Relaxed surfaces of InGaGeS (I212121)

Miller indices refer to the conventional cell with roughly a = 5.8 Å, b = 5.8 Å, c = 11.7 Å. A slab's termination, or an adsorbate's site, needn't be the most stable one. Unless it was free, the lattice is the bulk crystal's, which may come from another functional.

A (110) slab (6 Ga, 6 Ge, 6 In and 6 S atoms), relaxed in r2SCAN with the first 8 atoms held:
24
Lattice="7.2296 0 0 -2.6314 6.7337 0 0 0 24.5868" pbc="T T F"
In 0.514 6.047 11.246
Ge 2.943 1.88 11.279
In 5.408 2.627 11.312
S -2.018 5.269 11.279
Ge -0.445 1.779 13.317
Ga 1.823 2.669 13.293
S 1.886 5.125 13.317
Ga 4.15 6.077 13.341
Ge 4.95 5.51 6.751
S 2.884 1.814 7.35
In 5.058 3.058 7.647
In 0.13 5.996 7.576
S -0.482 1.732 9.149
Ga 4.131 5.947 9.099
Ge 1.843 5.063 9.235
Ga 1.799 2.636 9.272
In 5.483 2.747 15.346
Ge -1.882 5.311 15.3
S 2.954 1.975 15.382
In 0.591 6.026 15.564
Ga 1.549 3.138 16.95
Ga 3.844 6.247 16.927
S -0.375 1.841 17.4
Ge 1.725 5.446 17.931

A (102) slab (10 Ga, 10 Ge, 10 In and 10 S atoms), relaxed in r2SCAN:
40
Lattice="5.828 0 0 0 16.5127 0 0 0 22.8088" pbc="T T F"
Ge 4.333 15.83 6.598
Ge 4.017 3.266 6.759
S 4.562 7.66 7.37
S 4.343 11.428 7.501
Ga 5.406 1.302 7.558
In 5.635 13.771 7.593
In 5.452 5.241 7.705
Ga 5.617 9.611 8.002
In 3.038 15.716 8.925
S 1.522 1.389 9.128
Ga 3.094 3.304 9.09
Ge 1.677 9.628 9.441
Ge 1.611 13.599 9.418
S 1.53 5.297 9.451
In 3.016 7.438 9.502
Ga 3.038 11.637 9.486
Ge 4.425 3.333 11.149
In 0.084 1.207 11.31
Ga 0.024 5.302 11.404
S 4.492 11.636 11.436
Ga 0.167 13.558 11.404
S 4.492 15.481 11.373
In 0.084 9.398 11.498
Ge 4.425 7.271 11.659
In 3.016 3.166 13.307
Ga 3.038 15.48 13.323
Ge 1.677 0.976 13.368
S 1.53 5.308 13.358
Ge 1.611 13.518 13.391
Ga 3.094 7.3 13.719
S 1.522 9.215 13.68
In 3.038 11.401 13.884
Ga 5.617 0.993 14.807
In 5.452 5.364 15.104
In 5.635 13.346 15.216
Ga 5.406 9.303 15.251
S 4.343 15.689 15.308
S 4.562 2.945 15.438
Ge 4.017 7.338 16.049
Ge 4.333 11.287 16.211

A (121) slab (10 Ga, 10 Ge, 10 In and 10 S atoms), relaxed in r2SCAN with the first 14 atoms held:
40
Lattice="7.2296 0 0 0.3823 10.8242 0 0 0 26.6457" pbc="T T F"
S 5.874 9.074 11.295
In 6.765 4.395 11.557
Ge 4.3 5.074 11.869
Ga 5.429 0.515 12.241
Ge 3.162 1.349 12.555
In 4.503 7.44 12.866
S 1.97 8.173 13.128
Ga 3.158 3.615 13.45
S 0.894 4.488 13.83
In 2.167 10.633 14.093
Ge 6.55 0.488 14.404
Ga 0.831 6.753 14.777
Ge 5.793 7.587 15.09
In 6.752 2.854 15.402
Ge 5.242 0.074 6.946
Ga 0.437 10.181 7.898
S 4.386 6.447 8.15
In 6.308 4.783 8.272
Ga 5.343 2.172 8.419
S 3.097 2.942 8.735
In 4.7 8.997 8.747
Ge 2.192 9.606 9.393
Ga 3.173 5.114 9.705
Ge 0.882 5.892 9.845
In 1.911 1.257 10.274
S 6.579 1.913 10.674
Ga 0.848 8.153 10.855
S 4.268 3.665 15.592
Ga 5.789 9.862 16.007
S 3.596 10.784 16.525
In 4.466 6.031 16.712
Ge 1.931 6.636 16.996
In 1.739 9.204 17.327
Ga 3.403 2.368 17.401
Ge 1.021 2.797 17.603
Ga 0.443 5.035 18.085
S 6.757 9.951 18.219
In 6.33 1.591 18.833
S 5.526 5.206 18.902
Ge 4.386 3.167 19.631

A (101) slab (12 Ga, 12 Ge, 12 In and 12 S atoms), relaxed in r2SCAN with the first 22 atoms held:
48
Lattice="5.828 0 0 0 13.2327 0 0 0 29.778" pbc="T T F"
S 4.371 4.889 11.7
S 1.457 11.505 11.7
In 2.914 0.398 12.316
In 0 7.014 12.316
Ge 1.457 2.45 12.865
Ge 4.371 9.066 12.865
Ga 2.88 4.301 13.561
Ga 5.794 10.917 13.561
Ge 1.457 6.152 14.257
Ge 4.371 12.768 14.257
In 0 1.587 14.806
In 2.914 8.204 14.806
S 4.371 3.713 15.422
S 1.457 10.329 15.422
Ga 0.034 5.53 16.134
Ga 2.948 12.146 16.134
S 1.457 0.73 16.846
S 4.371 7.347 16.846
In 2.914 2.856 17.462
In 0 9.472 17.462
Ge 1.457 4.908 18.011
Ge 4.371 11.524 18.011
Ge 4.091 6.77 7.304
Ge 2.364 12.226 7.638
In 5.803 4.888 7.728
Ga 5.179 8.508 8.66
Ga 2.746 1.158 8.793
Ge 3.998 10.724 9.025
Ge 1.579 3.422 9.082
In 2.939 5.729 9.509
In 0.285 12.227 9.45
S 1.326 7.933 10.187
S 4.574 1.153 10.353
Ga 0.034 3.088 11.001
Ga 2.924 9.756 11.012
Ga 0.035 0.064 18.744
Ga 2.877 6.757 18.664
Ge 4.487 1.981 19.365
Ge 1.575 8.696 19.406
In 0.019 4.075 19.99
In 3.008 10.78 20.102
S 4.347 6.181 20.532
S 1.408 12.855 20.643
Ga 2.57 1.605 20.75
Ga 5.471 8.27 20.786
S 1.556 3.27 21.902
S 4.283 9.64 21.999
In 2.124 6.057 22.247

A (012) slab (10 Ga, 10 Ge, 10 In and 10 S atoms), relaxed in r2SCAN:
40
Lattice="5.7027 0 0 0 16.6867 0 0 0 22.9045" pbc="T T F"
Ge 5.644 14.384 6.652
Ge 5.368 2.194 6.853
S 0.122 6.139 7.268
In 1.074 0.037 7.428
S 5.641 10.474 7.476
Ga 1.119 3.956 7.742
Ga 1.082 12.541 7.78
In 1.199 8.279 7.923
In 4.513 14.594 9.081
Ga 4.42 1.997 9.16
Ge 2.978 3.973 9.268
S 2.967 12.347 9.282
S 2.919 0.051 9.388
In 4.336 6.158 9.386
Ga 4.404 10.424 9.53
Ge 3.087 8.406 9.622
S 0.109 1.96 11.295
Ge 0.07 14.683 11.358
Ga 1.527 16.653 11.37
In 1.589 4.172 11.452
Ga 1.527 8.377 11.534
Ge 0.07 10.347 11.547
In 1.476 12.515 11.452
S 0.109 6.383 11.61
Ge 3.087 16.624 13.283
Ga 4.404 14.606 13.374
In 4.336 2.185 13.519
S 2.919 8.293 13.517
Ge 2.978 4.371 13.637
S 2.967 12.683 13.623
Ga 4.42 6.346 13.745
In 4.513 10.435 13.824
In 1.199 0.064 14.982
Ga 1.082 12.489 15.125
Ga 1.119 4.387 15.162
S 5.641 14.556 15.428
In 1.074 8.307 15.477
S 0.122 2.204 15.637
Ge 5.368 6.149 16.052
Ge 5.644 10.646 16.253
